Relaxed surfaces of NiMnO2 (R-3m)

Miller indices refer to the conventional cell with roughly a = 3.0 Å, c = 14.9 Å. A slab's termination, or an adsorbate's site, needn't be the most stable one. Unless it was free, the lattice is the bulk crystal's, which may come from another functional.

A (10-14) slab (4 Mn, 4 Ni and 8 O atoms), relaxed in RPBE:
16
Lattice="3.1122 0 0 0 6.0901 0 0 0 20.8126" pbc="T T F"
Mn 0 0.099 7.195
O 1.556 1.619 7.206
Ni 0 3.191 7.224
O 1.556 4.679 7.2
Mn 1.556 1.667 9.302
Ni 1.556 4.727 9.318
O 0 0.143 9.377
O 0 3.196 9.378
O 1.556 1.711 11.434
O 1.556 4.764 11.436
Ni 0 0.18 11.495
Mn 0 3.24 11.51
O 0 0.228 13.613
Ni 1.556 1.716 13.589
O 0 3.289 13.608
Mn 1.556 4.808 13.617

A (10-14) slab with O added as an adsorbate (8 Mn, 8 Ni and 17 O atoms, net moment 4 μB), relaxed in RPBE with the first 16 atoms held:
33
Lattice="-6.2244 0 0 -3.1122 -6.0901 0 0 0 20.8126" pbc="T T F"
Mn -6.224 -5.991 5.945
Mn -3.112 -5.991 5.945
O -7.781 -4.471 5.956
O -4.668 -4.471 5.956
Ni -6.224 -2.899 5.974
Ni -3.112 -2.899 5.974
O -4.668 -1.411 5.95
O -1.556 -1.411 5.95
O -6.224 -5.947 8.127
O -3.112 -5.947 8.127
Mn -7.781 -4.423 8.052
Mn -4.668 -4.423 8.052
O -6.224 -2.894 8.128
O -3.112 -2.894 8.128
Ni -4.668 -1.363 8.068
Ni -1.556 -1.363 8.068
O -7.778 -4.372 10.131
O -4.666 -4.359 10.126
O -4.67 -1.337 10.135
O -1.554 -1.342 10.119
Mn -6.221 -2.8 10.244
Mn -3.114 -2.794 10.242
Ni -6.23 -5.971 10.254
Ni -3.107 -5.963 10.259
O -6.222 -5.73 12.337
O -3.107 -5.669 12.337
Ni -7.774 -4.361 12.345
Ni -4.662 -4.355 12.335
O -6.217 -3.005 12.369
O -3.112 -2.941 12.372
Mn -6.466 -1.285 12.968
Mn -2.806 -1.283 13.02
O -1.53 -1.266 14.21

A (10-14) slab (8 Mn, 8 Ni and 16 O atoms, net moment 0.4 μB), relaxed in RPBE with the first 16 atoms held:
32
Lattice="-6.2244 0 0 -3.1122 -6.0901 0 0 0 20.8126" pbc="T T F"
Mn -6.224 -5.991 5.945
Mn -3.112 -5.991 5.945
O -7.781 -4.471 5.956
O -4.668 -4.471 5.956
Ni -6.224 -2.899 5.974
Ni -3.112 -2.899 5.974
O -4.668 -1.411 5.95
O -1.556 -1.411 5.95
O -6.224 -5.947 8.127
O -3.112 -5.947 8.127
Mn -7.781 -4.423 8.052
Mn -4.668 -4.423 8.052
O -6.224 -2.894 8.128
O -3.112 -2.894 8.128
Ni -4.668 -1.363 8.068
Ni -1.556 -1.363 8.068
O -7.781 -4.362 10.079
O -4.669 -4.361 10.088
O -4.669 -1.342 10.144
O -1.556 -1.34 10.143
Ni -6.226 -5.937 10.263
Ni -3.113 -5.938 10.264
Mn -6.225 -2.81 10.253
Mn -3.112 -2.811 10.254
O -6.23 -5.586 12.327
O -3.11 -5.585 12.328
Ni -7.782 -4.343 12.396
Ni -4.669 -4.345 12.389
O -6.229 -3.073 12.355
O -3.111 -3.072 12.355
Mn -6.23 -1.28 12.82
Mn -3.122 -1.28 12.822

A (10-14) slab with CO added as an adsorbate (1 C, 8 Mn, 8 Ni and 17 O atoms), relaxed in RPBE with the first 16 atoms held:
34
Lattice="-6.2244 0 0 -3.1122 -6.0901 0 0 0 20.8126" pbc="T T F"
Mn -6.224 -5.991 5.945
Mn -3.112 -5.991 5.945
O -7.781 -4.471 5.956
O -4.668 -4.471 5.956
Ni -6.224 -2.899 5.974
Ni -3.112 -2.899 5.974
O -4.668 -1.411 5.95
O -1.556 -1.411 5.95
O -6.224 -5.947 8.127
O -3.112 -5.947 8.127
Mn -7.781 -4.423 8.052
Mn -4.668 -4.423 8.052
O -6.224 -2.894 8.128
O -3.112 -2.894 8.128
Ni -4.668 -1.363 8.068
Ni -1.556 -1.363 8.068
Ni -6.229 -5.909 10.237
Ni -3.108 -5.909 10.237
O -4.67 -4.374 10.178
O -4.667 -1.315 10.158
O -1.553 -1.347 10.159
Mn -6.229 -2.859 10.255
Mn -3.108 -2.86 10.256
O -7.784 -4.369 10.417
O -6.134 -5.963 12.333
O -3.197 -5.952 12.333
Ni -4.67 -4.367 12.324
O -6.13 -2.679 12.34
O -3.201 -2.682 12.341
Mn -1.55 -1.317 12.333
Mn -4.664 -1.229 12.341
Ni -7.794 -4.39 12.57
C -7.786 -4.334 14.37
O -7.78 -4.294 15.525

A (10-14) slab (8 Mn, 8 Ni and 16 O atoms), relaxed in RPBE with the first 16 atoms held:
32
Lattice="-6.2244 0 0 -3.1122 -6.0901 0 0 0 20.8126" pbc="T T F"
Mn -6.224 -5.991 5.945
Mn -3.112 -5.991 5.945
O -7.781 -4.471 5.956
O -4.668 -4.471 5.956
Ni -6.224 -2.899 5.974
Ni -3.112 -2.899 5.974
O -4.668 -1.411 5.95
O -1.556 -1.411 5.95
O -6.224 -5.947 8.127
O -3.112 -5.947 8.127
Mn -7.781 -4.423 8.052
Mn -4.668 -4.423 8.052
O -6.224 -2.894 8.128
O -3.112 -2.894 8.128
Ni -4.668 -1.363 8.068
Ni -1.556 -1.363 8.068
Ni -6.225 -5.91 10.246
Ni -3.112 -5.911 10.246
O -7.781 -4.377 10.188
O -4.669 -4.377 10.186
O -4.668 -1.328 10.19
O -1.556 -1.327 10.189
Mn -6.225 -2.85 10.259
Mn -3.112 -2.851 10.258
Ni -7.782 -4.376 12.339
Ni -4.669 -4.374 12.34
O -6.226 -5.865 12.365
O -3.112 -5.866 12.366
O -6.226 -2.802 12.36
O -3.111 -2.805 12.359
Mn -4.668 -1.285 12.369
Mn -1.558 -1.281 12.368
